Relaxed crystal structures

CdAl2S4 (Pnma), relaxed in HSE06+D3:
{"group": "Pnma", "cell": {"a": 13.442, "b": 7.314, "c": 6.121}, "sites": [["Al", "8d", 0.1739, 0.5023, 0.354], ["Cd", "4c", 0.4199, 0.25, 0.3479], ["S", "8d", 0.3282, 0.5269, 0.2195], ["S", "4c", 0.1036, 0.25, 0.2099], ["S", "4c", 0.0813, 0.75, 0.2668]]}

CdAl2S4 (Pnma), relaxed in r2SCAN:
{"group": "Pnma", "cell": {"a": 13.846, "b": 7.399, "c": 6.23}, "sites": [["Al", "8d", 0.1744, 0.5013, 0.3384], ["Cd", "4c", 0.4191, 0.25, 0.3317], ["S", "8d", 0.3246, 0.5203, 0.2009], ["S", "4c", 0.1005, 0.25, 0.2075], ["S", "4c", 0.0866, 0.75, 0.2481]]}

NaLi2AlS3 (Pnma), relaxed in HSE06+D3:
{"group": "Pnma", "cell": {"a": 6.734, "b": 11.791, "c": 6.793}, "sites": [["Li", "8d", 0.8448, 0.0673, 0.9146], ["Na", "4c", 1.0127, 0.25, 0.6513], ["Al", "4c", 0.1371, 0.25, 0.0929], ["S", "4c", 0.2987, 0.25, 0.3825], ["S", "8d", 0.205, 0.0992, 0.9094]]}

Si2H2S3 (Pnma), relaxed in HSE06+D3:
{"group": "Pnma", "cell": {"a": 20.063, "b": 5.95, "c": 4.497}, "sites": [["Si", "8d", 0.1322, 0.0199, 0.1994], ["H", "8d", 0.1707, 0.9232, 0.9529], ["S", "4c", 0.1932, 0.25, 0.4428], ["S", "4c", 0.0582, 0.25, 0.0491], ["S", "4c", 0.0914, 0.75, 0.4514]]}

Si2H2S3 (Pnma), relaxed in HSE06+D3:
{"group": "Pnma", "cell": {"a": 8.697, "b": 5.957, "c": 9.666}, "sites": [["Si", "8d", 0.7424, 0.0185, 0.1325], ["H", "8d", 0.608, 0.9228, 0.2035], ["S", "4c", 0.8635, 0.25, 0.26], ["S", "4c", 0.6727, 0.25, -0.0251], ["S", "4c", 0.8859, 0.75, 0.0663]]}

Si2H2S3 (Pnma), relaxed in HSE06+D3:
{"group": "Pnma", "cell": {"a": 4.439, "b": 5.95, "c": 19.474}, "sites": [["Si", "8d", 0.7403, 0.0185, 0.1058], ["H", "8d", 0.5017, 0.9208, 0.0627], ["S", "4c", -0.0016, 0.25, 0.0456], ["S", "4c", 0.5735, 0.25, 0.1796], ["S", "4c", 0.9769, 0.75, 0.1545]]}

Si2H2S3 (Pnma), relaxed in HSE06+D3:
{"group": "Pnma", "cell": {"a": 8.134, "b": 5.964, "c": 10.863}, "sites": [["Si", "8d", 0.6923, 0.0213, 0.1426], ["H", "8d", 0.5296, 0.9286, 0.112], ["S", "4c", 0.6785, 0.25, 0.294], ["S", "4c", 0.7738, 0.25, 0.0053], ["S", "4c", 0.8578, 0.75, 0.1683]]}

Si2H2S3 (P-421c), relaxed in HSE06+D3:
{"group": "P-42_1c", "cell": {"a": 7.563, "c": 8.559}, "sites": [["Si", "8e", 0.0684, 0.2097, 0.1358], ["H", "8e", 0.1143, 0.362, 0.2346], ["S", "4c", 0, 0, 0.29], ["S", "8e", 0.1493, 0.7022, 0.998]]}
